Relaxed structures: Ba0.5Pb0.5TiO3/KTa0.25Nb0.75O3 on Ba0.5Pb0.5Zr0.5Ge0.5O3(001)

Each layer is strained to the substrate's lattice, and an alloy is one ordered cell. In a superlattice, the layers' middles were held while the interfaces relaxed.

Bulk Ba0.5Pb0.5TiO3, strained in its (001) plane, started from a⁻a⁻c⁻ tilts (Ba0.5Pb0.5TiO3), relaxed in r2SCAN:
{"group": "Pmma", "cell": {"a": 7.842, "b": 5.691, "c": 5.691}, "sites": [["Ba", "2f", 0.25, 0.5, 0.5], ["O", "2e", 0.25, 0, 0.5003], ["O", "2f", 0.25, 0.5, 0.9998], ["O", "8l", 0.0001, 0.2485, 0.2485], ["Pb", "2e", 0.25, 0, 0.9999], ["Ti", "2b", 0, 0.5, 0], ["Ti", "2c", 0, 0, 0.5]]}

Bulk KTa0.25Nb0.75O3, strained in its (001) plane, started from a⁻a⁻c⁻ tilts (KTa0.25Nb0.75O3), relaxed in r2SCAN:
{"group": "P4/mmm", "cell": {"a": 5.691, "c": 7.968}, "sites": [["K", "4i", 0, 0.5, 0.2504], ["Nb", "1b", 0, 0, 0.5], ["Nb", "1c", 0.5, 0.5, 0], ["Nb", "1d", 0.5, 0.5, 0.5], ["O", "2g", 0, 0, 0.2499], ["O", "2h", 0.5, 0.5, 0.2499], ["O", "4j", 0.2497, 0.2497, 0], ["O", "4k", 0.25, 0.25, 0.5], ["Ta", "1a", 0, 0, 0]]}

A superlattice of the two layers (5 Ba, 13 K, 10 Nb, 72 O, 6 Pb, 3 Ta and 11 Ti atoms), relaxed in r2SCAN:
120
Lattice="5.691 0 0 0 5.691 0 0 0.0002 47.4628" pbc="T T T"
O 1.464 1.436 0.013
O 4.313 1.407 0.026
O 1.464 4.255 0.013
O 4.313 4.284 0.026
Ba 2.848 0 1.955
O 5.688 0 1.959
Pb 0.084 2.846 2.019
O 2.81 2.846 1.983
Ti 0.11 0 3.906
O 1.346 1.413 3.921
O 4.217 1.444 3.926
Ti 3.006 2.845 3.929
O 4.217 4.247 3.926
O 1.346 4.278 3.921
Ba 2.883 0 5.891
O 5.685 0 5.896
Pb 0.167 2.845 5.927
O 2.75 2.845 5.887
Ti 0 0 7.843
O 1.414 1.431 7.843
O 4.277 1.431 7.843
Ti 2.845 2.845 7.843
O 1.414 4.26 7.842
O 4.277 4.26 7.843
O 0 0 9.803
Ba 2.845 0 9.803
Pb 0 2.846 9.803
O 2.845 2.846 9.803
Ti 0 0 11.764
O 1.414 1.431 11.764
O 4.277 1.431 11.764
Ti 2.845 2.845 11.764
O 1.414 4.26 11.764
O 4.277 4.26 11.764
O 0 0 13.725
Ba 2.846 0 13.725
Pb 0 2.845 13.725
O 2.846 2.845 13.725
Ti 0.111 0 15.7
O 1.367 1.409 15.691
O 4.221 1.452 15.695
Ti 2.947 2.845 15.689
O 4.221 4.239 15.695
O 1.367 4.282 15.691
Pb 5.567 2.846 17.639
Ba 2.834 0 17.683
O 5.682 0 17.656
O 2.895 2.846 17.67
Ti 5.583 0 19.628
O 4.367 1.426 19.622
O 1.454 1.454 19.61
Ti 2.641 2.845 19.613
O 1.454 4.237 19.61
O 4.367 4.264 19.622
Pb 5.418 2.845 21.394
K 2.782 0 21.548
O 0.03 0 21.601
O 2.962 2.845 21.598
Ta 5.581 0 23.559
O 1.45 1.427 23.57
O 4.308 1.421 23.565
Nb 2.706 2.846 23.57
O 1.45 4.264 23.57
O 4.307 4.27 23.565
O 0.036 0 25.559
K 2.789 0 25.562
O 2.879 2.846 25.553
K 5.62 2.845 25.562
Nb 5.545 0 27.543
O 1.459 1.434 27.547
O 4.302 1.412 27.546
Nb 2.7 2.846 27.548
O 1.459 4.257 27.547
O 4.302 4.279 27.546
O 0.019 0 29.539
K 2.812 0 29.548
O 2.865 2.845 29.537
K 5.656 2.846 29.548
Ta 0 0 31.527
O 1.421 1.421 31.527
O 4.27 1.421 31.527
Nb 2.845 2.846 31.527
O 1.421 4.27 31.527
O 4.27 4.27 31.527
O 0 0 33.518
K 2.845 0 33.522
K 0 2.845 33.522
O 2.845 2.846 33.518
Nb 0 0 35.511
O 1.423 1.423 35.511
O 4.268 1.423 35.511
Nb 2.845 2.846 35.511
O 1.423 4.268 35.511
O 4.268 4.268 35.511
O 0 0 37.504
K 2.846 0 37.5
K 0 2.846 37.5
O 2.846 2.846 37.504
Ta 5.587 0 39.515
O 1.455 1.428 39.489
O 4.298 1.421 39.495
Nb 2.74 2.846 39.471
O 1.455 4.263 39.489
O 4.298 4.271 39.495
O 0.007 0 41.477
K 2.851 0 41.48
K 0.013 2.846 41.481
O 2.836 2.846 41.482
Nb 2.985 2.846 43.425
Nb 0.141 0 43.519
O 1.391 1.418 43.481
O 4.231 1.432 43.466
O 1.391 4.273 43.481
O 4.231 4.26 43.466
K 2.859 0 45.464
O 5.678 0 45.464
K 0.004 2.846 45.483
O 2.853 2.846 45.46
Ti 5.554 0 47.417
Nb 2.754 2.846 47.381
